Relaxed point defects in Cu6SnWS8 (P-4m2)

Each is one defect in a periodic cell, named by the atoms that it adds and removes. Nearby atoms may have rearranged, and its site needn't be the most stable one. Unless it was free, the lattice is the bulk crystal's, which may come from another functional.

One Cu vacancy (Cu23S32Sn4W4, charge -1), loosely relaxed in r2SCAN:
63
Lattice="-7.5672 -7.5672 0 7.5672 -7.5672 0 0 -7.5672 10.472" pbc="T T T"
Cu 1.873 -13.259 0.023
Cu 5.664 -9.46 0.006
Cu 1.872 -9.447 0.006
Cu -1.902 -5.674 -0.001
Cu 1.868 -5.671 0.011
Cu 5.667 -5.693 0.019
Cu 1.878 -1.908 0.023
S -0.008 -13.431 1.313
S -3.782 -9.353 1.261
S 3.778 -9.353 1.256
S -0.01 -9.271 1.304
S -3.781 -5.749 1.252
S -0.01 -5.684 1.337
S 3.773 -5.75 1.253
S -0.007 -1.9 1.348
W 0.014 -15.177 2.623
Cu -3.768 -7.537 2.64
W 0.014 -7.52 2.632
Cu 3.795 -7.538 2.64
Cu 0.017 -3.807 2.628
Sn -3.702 -11.341 2.683
Sn 3.735 -11.34 2.684
S -1.836 -15.136 3.891
S 1.869 -15.135 3.889
S -1.635 -11.362 3.893
S 1.671 -11.357 3.902
S -1.838 -7.563 3.903
S 1.872 -7.57 3.906
S -5.758 -11.352 4.015
S 5.792 -11.353 4.012
Cu -1.901 -17.005 5.224
Cu 1.874 -17.008 5.234
Cu -1.9 -13.196 5.187
Cu 1.868 -13.198 5.192
Cu -1.906 -9.522 5.172
Cu 1.862 -9.526 5.205
Cu -1.902 -5.692 5.244
Cu 1.875 -5.69 5.248
S -3.769 -13.329 6.473
S 3.764 -13.329 6.473
S -3.772 -9.341 6.473
S 3.769 -9.342 6.475
S -0.005 -16.981 6.58
S -0.007 -13.319 6.551
S -0.019 -9.405 6.563
S -0.005 -5.74 6.58
Cu 0.004 -18.943 7.834
Cu 0.006 -11.38 7.808
Cu -3.772 -15.108 7.878
W 0.017 -15.137 7.859
Cu 3.801 -15.106 7.878
Sn -3.779 -11.337 7.864
Sn 3.805 -11.338 7.863
W 0.016 -7.58 7.865
S -5.699 -15.153 9.137
S -1.833 -15.119 9.125
S 1.867 -15.121 9.127
S 5.735 -15.144 9.139
S -1.759 -18.921 9.25
S 1.779 -18.924 9.246
S 1.787 -11.352 9.216
S -1.765 -11.349 9.217
Cu -1.902 -17 10.467

One W vacancy (Cu24S32Sn4W3, charge -2), loosely relaxed in r2SCAN:
63
Lattice="-7.5672 -7.5672 0 7.5672 -7.5672 0 0 -7.5672 10.472" pbc="T T T"
Cu -1.793 -13.211 0.123
Cu 1.817 -13.232 0.109
Cu -1.807 -1.919 0.111
Cu 1.813 -1.907 0.121
S -3.758 -9.346 1.232
S 3.759 -9.343 1.205
S -3.759 -5.775 1.23
S 3.764 -5.79 1.204
S -0.012 -9.43 1.34
S -0.014 -5.719 1.333
S -0.006 -1.888 1.339
S 0.007 -13.266 1.35
Cu -0.019 -11.418 2.544
Cu -0.006 -3.749 2.525
Sn -3.78 -11.362 2.62
Sn 3.793 -11.331 2.622
W 0.018 -7.573 2.607
Cu -3.86 -7.551 2.691
Cu 3.882 -7.561 2.693
S -1.835 -15.137 3.847
S 1.909 -15.138 3.901
S -1.816 -7.562 3.882
S 1.871 -7.567 3.864
S -5.789 -11.371 4.01
S -1.769 -11.353 4.016
S 5.811 -11.352 4.006
S 1.779 -11.324 4.01
Cu 1.883 -16.954 5.134
Cu -1.932 -13.352 5.126
Cu 1.893 -13.315 5.122
Cu 5.645 -9.358 5.117
Cu 5.641 -13.24 5.246
Cu -1.925 -9.453 5.236
Cu 1.839 -9.422 5.281
Cu 1.876 -5.706 5.276
S -0.006 -16.917 6.547
S -3.758 -13.355 6.485
S -0.003 -13.373 6.529
S 3.751 -13.345 6.494
S -3.814 -9.363 6.485
S 3.799 -9.346 6.464
S -0.03 -9.469 6.579
S -0.012 -5.681 6.557
Cu -0.001 -18.828 7.817
Cu 0.009 -11.492 7.814
W 0.031 -7.571 7.81
Cu -3.872 -15.135 7.9
W 0.015 -15.139 7.901
Cu 3.866 -15.14 7.875
Sn -3.777 -11.358 7.862
Sn 3.791 -11.334 7.859
S -1.879 -15.115 9.131
S 1.91 -15.138 9.136
S 5.797 -15.137 9.103
S 1.773 -18.963 9.237
S -1.767 -18.945 9.239
S -5.757 -15.139 9.155
S -1.761 -11.306 9.222
S 1.775 -11.307 9.242
Cu -1.883 -17.004 10.428
Cu 1.853 -17.029 10.44
Cu -1.886 -13.22 10.436
Cu 1.851 -13.248 10.443

One W vacancy (Cu24S32Sn4W3, charge -1, atomic moments summing to 0.8 μB), loosely relaxed in r2SCAN:
63
Lattice="-7.5672 -7.5672 0 7.5672 -7.5672 0 0 -7.5672 10.472" pbc="T T T"
Cu -1.826 -13.189 0.133
Cu 1.817 -13.236 0.107
Cu -1.822 -1.922 0.115
Cu 1.814 -1.9 0.116
S -3.762 -9.348 1.235
S 3.752 -9.348 1.205
S -3.764 -5.774 1.234
S 3.748 -5.787 1.213
S -0.006 -13.26 1.329
S -0.016 -9.422 1.337
S -0.016 -5.728 1.324
S -0.011 -1.899 1.324
Cu -0.023 -11.431 2.539
Cu -0.011 -3.744 2.523
Sn -3.783 -11.358 2.623
Sn 3.79 -11.334 2.625
W 0.008 -7.571 2.612
Cu -3.871 -7.552 2.689
Cu 3.899 -7.565 2.683
S 1.88 -7.565 3.849
S -1.83 -15.139 3.862
S -1.838 -7.571 3.884
S 1.96 -15.143 3.987
S -5.796 -11.382 4.005
S -1.769 -11.351 4.014
S 5.81 -11.36 4.008
S 1.77 -11.316 4.005
Cu -1.925 -13.346 5.116
Cu 1.916 -13.289 5.142
Cu 5.653 -9.368 5.112
Cu 5.655 -13.252 5.243
Cu -1.912 -9.457 5.238
Cu -5.658 -9.421 5.16
Cu 1.833 -9.415 5.271
Cu 1.87 -5.714 5.271
S 3.804 -9.34 6.438
S -3.752 -13.356 6.459
S -0.002 -13.363 6.544
S 3.765 -13.342 6.49
S -3.799 -9.359 6.487
S -0.004 -16.923 6.565
S -0.027 -9.464 6.585
S -0.011 -5.688 6.564
Cu -0.004 -18.834 7.826
Cu -0.003 -11.484 7.828
W 0.033 -7.571 7.818
Cu -3.871 -15.133 7.872
W 0.018 -15.135 7.898
Cu 3.874 -15.133 7.881
Sn -3.785 -11.365 7.861
Sn 3.782 -11.323 7.856
S -1.873 -15.116 9.12
S 1.909 -15.139 9.13
S 5.813 -15.128 9.112
S 1.77 -18.968 9.235
S -1.779 -18.94 9.229
S -5.735 -15.139 9.151
S -1.777 -11.306 9.219
S 1.768 -11.3 9.239
Cu -1.889 -17.003 10.426
Cu 1.851 -17.032 10.431
Cu -1.893 -13.223 10.433
Cu 1.852 -13.244 10.428

One Sn vacancy (Cu24S32Sn3W4, charge -2, atomic moments summing to 1.6 μB), relaxed in r2SCAN:
63
Lattice="-7.5672 -7.5672 0 7.5672 -7.5672 0 0 -7.5672 10.472" pbc="T T T"
Cu 5.565 -9.435 0.018
Cu -2.02 -5.685 0.015
Cu 1.875 -5.697 0.017
Cu 5.655 -5.691 0
Cu 1.871 -1.881 0.008
Cu 1.955 -13.22 0.065
Cu 1.959 -9.449 0.076
S -0.011 -13.305 1.33
S -0.015 -9.41 1.338
S 3.786 -9.394 1.286
S -3.788 -9.311 1.265
S 3.782 -5.807 1.27
S -3.793 -5.718 1.288
S -0.033 -5.738 1.319
S -0.023 -1.831 1.334
W 0.017 -15.136 2.621
Cu 0.073 -11.371 2.646
Sn -3.777 -11.342 2.625
W 0.02 -7.57 2.618
Cu 3.828 -7.641 2.611
Cu -3.734 -7.464 2.615
Cu -0.089 -3.798 2.633
S -1.808 -15.162 3.915
S 1.864 -15.132 3.881
S 1.843 -11.354 3.938
S 5.728 -11.361 3.947
S 1.865 -7.579 3.889
S -1.805 -7.547 3.918
S -1.762 -11.357 3.986
S -5.812 -11.346 3.969
Cu 1.863 -17.023 5.238
Cu -1.885 -13.264 5.24
Cu 1.876 -13.162 5.165
Cu 5.667 -13.14 5.213
Cu 1.871 -9.551 5.175
Cu 5.658 -9.576 5.198
Cu -1.891 -9.449 5.23
Cu 1.862 -5.675 5.23
S -3.792 -13.317 6.469
S 3.768 -13.347 6.472
S -3.79 -9.358 6.479
S 3.771 -9.326 6.479
S -0.028 -16.99 6.562
S 0.026 -13.297 6.554
S 0.016 -9.425 6.565
S -0.021 -5.735 6.558
Cu 0.003 -18.944 7.829
W 0.022 -15.139 7.846
Cu 0.001 -11.377 7.831
Sn 3.786 -11.339 7.832
Cu -3.781 -15.1 7.881
Cu 3.789 -15.111 7.881
Sn -3.784 -11.342 7.896
W 0.024 -7.579 7.852
S 1.858 -15.152 9.141
S -1.827 -15.119 9.12
S 5.742 -15.14 9.123
S -1.785 -18.917 9.231
S 1.761 -18.899 9.249
S -5.709 -15.108 9.152
S 1.796 -11.357 9.242
S -1.758 -11.345 9.237
Cu -1.912 -17.003 10.459

One Sn vacancy (Cu24S32Sn3W4, charge -1, atomic moments summing to 0.8 μB), loosely relaxed in r2SCAN:
63
Lattice="-7.5672 -7.5672 0 7.5672 -7.5672 0 0 -7.5672 10.472" pbc="T T T"
Cu 1.981 -9.446 0.042
Cu 5.543 -9.435 0.009
Cu -5.589 -5.662 0.031
Cu -2.024 -5.69 0.012
Cu 1.875 -5.695 0.022
Cu 5.651 -5.684 0
Cu 1.877 -1.893 0.017
S 0.005 -13.304 1.323
S 0.003 -9.397 1.335
S 3.779 -9.36 1.283
S -3.784 -9.297 1.267
S -0.034 -5.754 1.334
S 3.781 -5.815 1.267
S -3.794 -5.744 1.274
S -0.032 -1.828 1.338
W 0.023 -15.133 2.62
Cu 0.061 -11.364 2.632
Sn -3.784 -11.341 2.618
W 0.026 -7.574 2.621
Cu 3.852 -7.622 2.625
Cu -3.71 -7.465 2.621
Cu -0.105 -3.803 2.622
S -1.801 -15.163 3.933
S 1.879 -15.127 3.883
S 1.816 -11.353 3.945
S 5.692 -11.358 3.921
S 1.872 -7.585 3.887
S -1.795 -7.55 3.929
S -1.759 -11.357 3.992
S -5.827 -11.347 3.965
Cu 1.863 -17.028 5.239
Cu -1.893 -13.262 5.241
Cu 1.884 -13.152 5.174
Cu 5.674 -13.134 5.198
Cu 1.879 -9.559 5.184
Cu 5.662 -9.582 5.191
Cu -1.9 -9.452 5.235
Cu 1.862 -5.674 5.228
S -3.795 -13.319 6.47
S 3.776 -13.346 6.467
S -3.793 -9.357 6.484
S 3.774 -9.327 6.477
S -0.03 -16.988 6.572
S 0.023 -13.298 6.557
S 0.014 -9.427 6.567
S -0.022 -5.733 6.565
Cu -0.004 -18.942 7.836
W 0.019 -15.139 7.849
Cu -0.009 -11.378 7.838
Sn 3.78 -11.34 7.837
Cu -3.773 -15.104 7.877
Cu 3.793 -15.106 7.877
Sn -3.786 -11.343 7.894
W 0.022 -7.578 7.855
S -5.7 -15.128 9.146
S -1.826 -15.119 9.13
S 1.862 -15.14 9.134
S 5.738 -15.139 9.133
S -1.794 -18.914 9.235
S 1.759 -18.902 9.25
S 1.79 -11.361 9.248
S -1.769 -11.348 9.248
Cu -1.912 -17.004 10.464

One Sn vacancy (Cu24S32Sn3W4, charge -3, atomic moments summing to 0.8 μB), loosely relaxed in r2SCAN:
63
Lattice="-7.5672 -7.5672 0 7.5672 -7.5672 0 0 -7.5672 10.472" pbc="T T T"
Cu -1.912 -9.445 0.002
Cu 5.566 -9.438 0.021
Cu -2.016 -5.683 0.017
Cu 1.877 -5.694 0.019
Cu 5.66 -5.695 0.014
Cu 1.873 -1.886 0.015
Cu 1.949 -9.44 0.064
Cu -5.626 -5.664 0.051
S -0.008 -13.285 1.349
S 3.78 -9.38 1.272
S -3.789 -9.323 1.275
S 3.781 -5.798 1.276
S -3.8 -5.731 1.268
S -0.031 -5.747 1.325
S -0.023 -1.833 1.341
S -0.012 -9.417 1.353
W 0.019 -15.131 2.626
Sn -3.785 -11.344 2.638
W 0.026 -7.575 2.623
Cu 3.826 -7.634 2.612
Cu -3.735 -7.468 2.61
Cu -0.13 -3.806 2.624
Cu 0.109 -11.363 2.686
S -1.817 -15.154 3.92
S 1.872 -15.129 3.895
S 1.907 -11.356 3.94
S 5.664 -11.357 3.91
S -1.808 -7.552 3.909
S 1.867 -7.582 3.901
S -5.839 -11.347 3.953
S -1.757 -11.343 3.976
Cu 1.859 -17.035 5.233
Cu -1.891 -13.241 5.224
Cu 1.887 -13.165 5.181
Cu 5.668 -13.145 5.18
Cu 1.877 -9.551 5.187
Cu 5.661 -9.57 5.18
Cu -1.896 -9.447 5.227
Cu 1.862 -5.664 5.223
S -3.789 -13.315 6.469
S 0.02 -13.311 6.544
S 3.787 -13.344 6.478
S -3.79 -9.36 6.481
S 3.781 -9.329 6.483
S -0.025 -5.733 6.55
S -0.03 -16.989 6.563
S 0.015 -9.416 6.561
Cu -0.002 -18.945 7.829
W 0.014 -15.142 7.85
Cu 0.005 -11.382 7.819
Sn 3.789 -11.339 7.83
Cu -3.773 -15.102 7.882
Cu 3.798 -15.11 7.883
Sn -3.78 -11.342 7.898
W 0.019 -7.572 7.852
S -5.702 -15.12 9.144
S -1.828 -15.125 9.135
S 1.864 -15.142 9.133
S 5.742 -15.141 9.134
S -1.785 -18.923 9.24
S 1.763 -18.899 9.246
S 1.794 -11.357 9.242
S -1.755 -11.345 9.235

One interstitial S atom (Cu24S33Sn4W4, charge -2), loosely relaxed in r2SCAN:
65
Lattice="-7.5672 -7.5672 0 7.5672 -7.5672 0 0 -7.5672 10.472" pbc="T T T"
Cu -1.98 -9.481 0.008
Cu 5.564 -9.471 0.019
S -6.679 -7.703 0.003
Cu 1.865 -5.674 0.008
Cu -1.96 -5.639 0.035
Cu 5.638 -5.694 0.062
Cu 1.734 -2.213 0.299
S -3.833 -9.413 1.288
S 3.674 -9.386 1.267
S -0.045 -9.345 1.291
S -0.032 -5.788 1.313
S 3.727 -5.764 1.302
S -3.84 -5.747 1.263
S -0.158 -12.992 1.48
S -0.261 -2.198 1.523
W 0.016 -15.144 2.315
Cu -3.816 -7.564 2.625
Sn -3.792 -11.366 2.719
Sn 3.74 -11.343 2.678
Cu -0.032 -11.114 2.705
W -0.037 -7.572 2.668
Cu 3.705 -7.59 2.659
Cu -0.038 -4.077 2.78
S -1.824 -15.166 3.711
S 1.756 -15.116 3.772
S -1.9 -7.571 3.913
S 1.802 -7.577 3.951
S 5.718 -11.447 4.091
S -5.805 -11.349 4.096
S 1.746 -11.333 4.072
S -1.787 -11.24 4.094
Cu -1.75 -13.319 4.998
Cu 5.728 -9.401 5.073
Cu 1.818 -16.941 5.215
Cu 1.808 -13.293 5.208
Cu 5.611 -13.333 5.339
Cu 1.815 -9.443 5.332
Cu 1.801 -5.703 5.324
Cu -1.866 -9.357 5.376
S -3.669 -13.272 6.248
S 3.844 -9.413 6.356
S -0.047 -16.964 6.549
S 3.688 -13.37 6.503
S -3.842 -9.318 6.47
S -0.034 -13.282 6.57
S -0.002 -9.306 6.735
S -0.096 -5.741 6.651
Cu -3.117 -15.117 7.485
Cu -0.044 -18.918 7.825
W 0.037 -15.136 7.847
Sn -3.782 -11.363 7.78
Cu -0.051 -11.333 7.826
Sn 3.77 -11.341 7.848
Cu 3.805 -15.135 7.92
W 0.204 -7.492 8.125
S -5.17 -14.858 8.374
S 1.868 -15.131 9.129
S -1.816 -18.92 9.233
S 1.777 -18.915 9.171
S -1.726 -15.126 9.219
S 5.637 -15.124 9.193
S -1.831 -11.355 9.212
S 1.746 -11.365 9.21
Cu 1.849 -20.79 10.409
Cu 1.831 -17.037 10.425

One interstitial Cu atom (Cu25S32Sn4W4, charge +1), loosely relaxed in r2SCAN:
65
Lattice="-7.5672 -7.5672 0 7.5672 -7.5672 0 0 -7.5672 10.472" pbc="T T T"
Cu 1.873 -13.241 0.005
Cu -1.914 -9.462 0.002
Cu 1.878 -9.47 0.012
Cu -7.551 -7.577 0.011
Cu 1.875 -5.682 -0.001
Cu 5.657 -5.674 0.006
Cu 1.881 -1.915 0.019
S 3.784 -9.34 1.244
S -3.791 -5.772 1.241
S 3.775 -5.784 1.245
S -0.01 -9.386 1.316
S -3.79 -9.335 1.256
S -0.014 -5.768 1.296
S -0.007 -13.262 1.417
S -0.009 -1.889 1.421
Sn -3.773 -11.347 2.621
Sn 3.791 -11.34 2.619
Cu 0.012 -11.24 2.625
W 0.012 -7.57 2.625
Cu 0.015 -3.946 2.62
W 0.014 -15.143 2.711
Cu 3.806 -7.556 2.661
Cu -3.776 -7.536 2.658
S -1.844 -15.142 3.929
S 1.876 -15.138 3.927
S -1.836 -7.551 3.892
S 1.866 -7.558 3.888
S -1.766 -11.359 3.995
S 1.788 -11.354 3.997
S -5.78 -11.345 3.992
S 5.802 -11.339 3.979
Cu -1.905 -13.255 5.25
Cu 5.654 -13.234 5.219
Cu 5.66 -9.463 5.244
Cu -1.903 -9.437 5.204
Cu 1.874 -9.441 5.225
Cu 1.868 -5.679 5.236
Cu 1.865 -17.029 5.254
Cu 1.871 -13.248 5.25
S -3.797 -13.339 6.486
S 3.783 -13.336 6.481
S -3.779 -9.36 6.472
S -0.01 -9.434 6.535
S 3.771 -9.352 6.486
S -0.017 -5.723 6.53
S -0.014 -16.985 6.576
S -0.008 -13.31 6.564
Cu 0 -18.949 7.811
Cu -3.639 -15.123 7.85
Cu 3.684 -15.13 7.83
Cu 0.002 -11.377 7.808
W 0.004 -7.577 7.775
W 0.013 -15.144 7.865
Sn -3.778 -11.345 7.872
Sn 3.792 -11.347 7.872
S -5.677 -15.144 9.057
S 1.847 -15.146 9.147
S 5.698 -15.128 9.059
S -1.758 -18.92 9.231
S 1.768 -18.92 9.227
S -1.804 -15.138 9.167
S 1.769 -11.356 9.227
S -1.758 -11.344 9.224
Cu 5.661 -17.018 10.46
Cu -1.917 -13.235 10.462

One interstitial W atom (Cu24S32Sn4W5, charge +4), loosely relaxed in r2SCAN:
65
Lattice="-7.5672 -7.5672 0 7.5672 -7.5672 0 0 -7.5672 10.472" pbc="T T T"
Cu 1.83 -9.396 -0.001
S 3.772 -9.357 1.193
S -3.829 -9.33 1.215
S -3.85 -5.794 1.212
S 3.772 -5.757 1.186
S -0.031 -9.438 1.316
W -5.603 -7.569 1.321
S -0.03 -5.709 1.302
S 0.018 -13.379 1.391
S 0.019 -1.775 1.392
Cu 0.016 -11.375 2.57
Cu -3.351 -7.551 2.616
W 0.036 -7.569 2.568
Cu 3.588 -7.548 2.556
Cu 0.017 -3.804 2.575
Sn -3.806 -11.426 2.689
Sn 3.762 -11.26 2.689
W -0.074 -15.145 2.853
S -2.121 -15.125 3.836
S 1.976 -15.139 3.865
S 1.799 -7.577 3.92
S -1.752 -11.352 3.962
S 1.748 -11.365 4.009
S -5.818 -11.337 4.014
S 5.814 -11.344 3.965
S -1.687 -7.56 4.019
Cu -1.887 -16.96 5.154
Cu -1.89 -13.292 5.161
Cu 1.936 -13.264 5.23
Cu -1.857 -9.496 5.243
Cu -5.639 -9.44 5.242
Cu 5.739 -13.196 5.264
Cu 1.875 -9.478 5.262
Cu 1.869 -5.674 5.251
S -0.004 -16.956 6.503
S -3.78 -13.351 6.451
S 0.002 -13.318 6.491
S 3.841 -13.347 6.462
S -3.733 -9.347 6.467
S 3.793 -9.341 6.451
S 0.017 -9.387 6.624
S 0.033 -5.747 6.637
Cu -0.048 -18.881 7.793
Cu -3.737 -15.127 7.85
W 0.035 -15.132 7.813
Cu -0.055 -11.404 7.775
Sn -3.735 -11.347 7.831
Sn 3.828 -11.348 7.827
Cu 3.837 -15.128 7.855
W 0.02 -7.572 7.916
S 1.769 -18.813 9.145
S -1.809 -15.143 9.081
S 1.896 -15.135 9.067
S 1.762 -11.451 9.135
S -5.594 -15.146 9.21
S 5.757 -15.136 9.172
S -1.772 -18.902 9.252
S -1.77 -11.384 9.259
Cu 1.873 -20.655 10.283
Cu 1.872 -9.635 10.316
Cu -1.889 -16.981 10.433
Cu -1.866 -20.825 10.466
Cu -1.91 -13.317 10.451
Cu 1.833 -13.303 10.461
Cu -1.874 -9.45 10.463

One interstitial W atom (Cu24S32Sn4W5, charge +2), loosely relaxed in r2SCAN:
65
Lattice="-7.5672 -7.5672 0 7.5672 -7.5672 0 0 -7.5672 10.472" pbc="T T T"
Cu 1.939 -13.184 0.008
Cu 1.863 -9.458 0.004
Cu -1.9 -5.684 0.003
Cu 1.87 -5.691 0.008
Cu 5.608 -5.627 0.02
Cu 1.938 -1.963 0.009
S 3.757 -9.328 1.248
S -0.015 -9.397 1.317
S -3.767 -9.339 1.252
S -3.77 -5.781 1.253
S 3.759 -5.801 1.259
S -0.01 -5.738 1.316
S 0.012 -13.294 1.399
S 0.003 -1.845 1.388
Sn -3.769 -11.348 2.618
Cu 0.002 -11.263 2.624
Sn 3.782 -11.34 2.618
W -0.004 -7.565 2.607
Cu -0.002 -3.886 2.632
Cu 3.766 -7.565 2.685
Cu -3.786 -7.55 2.665
W 0.008 -15.14 2.814
S -1.919 -15.14 3.936
S -1.84 -7.554 3.882
S 1.827 -7.56 3.892
S 1.928 -15.149 3.954
S -1.769 -11.383 3.992
S 1.783 -11.378 3.992
S -5.78 -11.317 3.978
S 5.791 -11.305 3.981
Cu 1.87 -9.454 5.211
Cu -1.889 -9.443 5.189
Cu -1.894 -5.654 5.189
Cu 1.881 -5.655 5.203
Cu -1.917 -17.013 5.266
Cu 1.885 -17.033 5.278
Cu -1.9 -13.266 5.263
Cu 1.889 -13.266 5.265
S -3.811 -13.352 6.488
S 3.817 -13.335 6.477
S -0.012 -9.502 6.519
S -3.751 -9.363 6.48
S 3.748 -9.347 6.497
S -0.007 -5.659 6.501
S -0.011 -16.972 6.581
S -0.001 -13.33 6.571
W 0.038 -7.577 7.649
Cu -0.006 -18.948 7.807
Cu 3.689 -15.128 7.831
Cu -0.002 -11.384 7.807
Cu -3.659 -15.127 7.858
W 0.015 -15.147 7.884
Sn -3.776 -11.353 7.869
Sn 3.791 -11.35 7.873
S 5.746 -15.134 9.036
S -5.697 -15.14 9.089
S -1.757 -18.91 9.233
S 1.764 -18.903 9.221
S -1.814 -15.131 9.167
S 1.856 -15.14 9.153
S -1.757 -11.367 9.229
S 1.766 -11.378 9.226
Cu 5.599 -17.075 10.465
Cu -1.901 -17.014 10.461
W -0.002 -7.566 10.463

One interstitial W atom (Cu24S32Sn4W5, charge +3, atomic moments summing to 0.9 μB), loosely relaxed in r2SCAN:
65
Lattice="-7.5672 -7.5672 0 7.5672 -7.5672 0 0 -7.5672 10.472" pbc="T T T"
Cu 1.831 -9.397 0.002
S 3.769 -9.364 1.195
S -3.819 -9.338 1.203
S -3.837 -5.787 1.2
S 3.768 -5.751 1.183
S -0.024 -9.427 1.329
W -5.634 -7.569 1.333
S -0.02 -5.717 1.316
S 0.01 -13.317 1.367
S 0.024 -1.836 1.361
Cu 3.577 -7.546 2.547
Cu 0.014 -11.372 2.578
W 0.05 -7.57 2.59
Cu -3.361 -7.549 2.622
Cu 0.028 -3.803 2.58
Sn -3.798 -11.42 2.688
Sn 3.771 -11.27 2.687
W -0.081 -15.151 2.783
S -2.116 -15.124 3.816
S 1.949 -15.142 3.874
S 1.808 -7.585 3.933
S -5.806 -11.356 4.027
S -1.755 -11.351 3.971
S 1.757 -11.361 4.015
S 5.818 -11.344 3.968
S -1.688 -7.561 4.014
Cu -1.891 -16.954 5.142
Cu -1.891 -13.297 5.154
Cu 1.952 -13.255 5.236
Cu -5.623 -9.458 5.244
Cu -1.86 -9.493 5.243
Cu 5.734 -13.197 5.258
Cu 1.875 -9.479 5.274
Cu 1.871 -5.691 5.266
S -0.006 -16.949 6.493
S 3.849 -13.355 6.475
S -3.773 -13.345 6.453
S 0.002 -13.325 6.484
S -3.729 -9.347 6.477
S 3.798 -9.333 6.458
S 0.015 -9.395 6.624
S 0.03 -5.739 6.637
Cu -0.047 -18.867 7.787
W 0.029 -15.135 7.808
Cu -0.059 -11.419 7.772
Sn -3.736 -11.349 7.834
Sn 3.826 -11.341 7.823
Cu -3.75 -15.111 7.859
Cu 3.824 -15.132 7.876
W 0.027 -7.573 7.904
S 1.766 -18.811 9.144
S -1.812 -15.144 9.077
S 1.878 -15.136 9.074
S 1.76 -11.449 9.127
S -1.775 -18.901 9.243
S -5.597 -15.135 9.229
S 5.769 -15.141 9.155
S -1.77 -11.383 9.256
Cu 1.845 -20.626 10.329
Cu 1.86 -9.648 10.33
Cu -1.873 -16.974 10.426
Cu -1.882 -13.321 10.441
Cu 1.832 -13.295 10.457
Cu 5.693 -13.257 10.459
Cu -1.876 -9.453 10.464

One interstitial Sn atom (Cu24S32Sn5W4, charge +4), loosely relaxed in r2SCAN:
65
Lattice="-7.5672 -7.5672 0 7.5672 -7.5672 0 0 -7.5672 10.472" pbc="T T T"
Cu 1.849 -9.428 0.014
Cu 1.786 -1.865 0.074
S -3.384 -5.487 1.106
S 3.788 -9.235 1.158
S 3.762 -5.666 1.224
S -0.361 -13.515 1.315
S -0.053 -9.321 1.25
S -3.861 -9.226 1.281
S 0.112 -5.735 1.39
S -0.09 -2.033 1.391
Cu -2.923 -7.401 2.164
Sn 2.026 -13.508 2.349
Sn -3.719 -11.254 2.649
Cu 3.764 -7.464 2.559
W -0.287 -15.36 2.682
Sn 4.155 -11.059 2.664
W 0.095 -7.571 2.657
Cu 0.109 -3.888 2.686
Cu 0.092 -10.647 3.007
S 1.958 -11.385 3.946
S 1.947 -7.582 3.911
S -2.068 -15.185 3.989
S -5.69 -11.383 4.05
S -1.722 -11.394 4.022
S -1.696 -7.577 4
S 1.503 -15.36 4.073
S 5.976 -11.381 4.154
Cu -1.957 -9.505 5.237
Cu 1.783 -9.435 5.227
Cu -1.918 -17.039 5.311
Cu -1.901 -13.282 5.27
Cu 1.827 -13.342 5.27
Cu 5.663 -13.282 5.315
Cu 1.898 -5.723 5.257
Cu -5.686 -9.623 5.43
S 3.707 -9.402 6.442
S -3.788 -13.386 6.498
S 3.747 -13.379 6.475
S -0.021 -16.991 6.627
S -0.038 -13.275 6.583
S -3.769 -9.387 6.56
S -0.061 -9.41 6.563
S 0.028 -5.749 6.58
Cu -3.783 -15.187 7.846
Cu 0.027 -11.337 7.79
Cu 0.003 -18.978 7.865
W 0.027 -15.134 7.87
Cu 3.766 -15.131 7.9
Sn -3.792 -11.415 7.904
Sn 3.727 -11.369 7.852
W -0.007 -7.585 7.859
S -5.709 -15.207 9.119
S -1.853 -15.166 9.068
S 1.863 -15.119 9.149
S 5.704 -15.139 9.108
S -1.814 -18.852 9.188
S -1.73 -11.332 9.211
S 1.759 -18.902 9.295
S 1.751 -11.304 9.258
Cu 1.043 -20.882 9.984
Cu -1.539 -13.288 10.29
Cu 5.494 -13.204 10.299
Cu 1.875 -13.214 10.436
Cu -1.878 -9.431 10.416
Cu -2.012 -16.988 10.467

One interstitial Sn atom (Cu24S32Sn5W4, charge +2), loosely relaxed in r2SCAN:
65
Lattice="-7.5672 -7.5672 0 7.5672 -7.5672 0 0 -7.5672 10.472" pbc="T T T"
S -0.003 -13.917 1.058
S 0.006 -8.946 1.078
S 3.774 -9.354 1.158
S -3.776 -9.347 1.173
S -3.797 -5.814 1.194
S 3.812 -5.802 1.195
S -0.022 -5.598 1.233
S -0.036 -2.09 1.27
Sn -0.037 -11.469 1.952
Sn 3.874 -11.352 2.513
Sn -3.875 -11.345 2.527
W 0.013 -15.454 2.648
Cu -3.735 -7.58 2.605
Cu 3.807 -7.59 2.585
W 0.028 -7.369 2.623
Cu -0.007 -3.868 2.668
S -1.865 -15.17 3.848
S 1.909 -15.163 3.834
S 1.912 -7.585 3.843
S 1.777 -11.367 3.916
S -1.84 -7.587 3.865
S -5.77 -11.394 4.027
S 5.758 -11.397 4.028
S -1.788 -11.344 3.954
Cu -0.026 -9.751 4.168
Cu 1.809 -17.005 5.151
Cu -1.861 -13.295 5.168
Cu 1.833 -13.291 5.178
Cu 5.707 -9.447 5.168
Cu 1.856 -5.755 5.217
Cu -1.924 -5.748 5.233
Cu -2.05 -9.387 5.348
Cu 2.054 -9.441 5.266
S 3.736 -13.362 6.421
S -3.768 -13.348 6.396
S -0.015 -13.326 6.504
S -3.908 -9.361 6.497
S 3.874 -9.356 6.487
S -0.019 -5.757 6.531
S -0.011 -16.994 6.558
S 0.014 -9.469 6.551
Cu 0.031 -18.949 7.761
Cu -3.757 -15.088 7.832
W 0.008 -15.145 7.815
Sn -3.8 -11.392 7.822
Cu 0.031 -11.434 7.785
Sn 3.805 -11.383 7.825
W 0.013 -7.593 7.803
Cu 3.77 -15.113 7.854
S -5.692 -15.219 9.035
S 5.714 -15.223 9.036
S -1.842 -15.097 9.07
S 1.848 -15.078 9.079
S -1.772 -11.38 9.137
S -1.733 -18.954 9.183
S 1.757 -18.966 9.218
S 1.802 -11.357 9.182
Cu -1.948 -17.007 10.332
Cu 1.926 -17.002 10.327
Cu 5.628 -13.325 10.335
Cu -5.648 -13.333 10.376
Cu -1.922 -13.235 10.406
Cu -1.909 -9.511 10.381
Cu 1.887 -13.218 10.45
Cu 1.845 -9.485 10.451
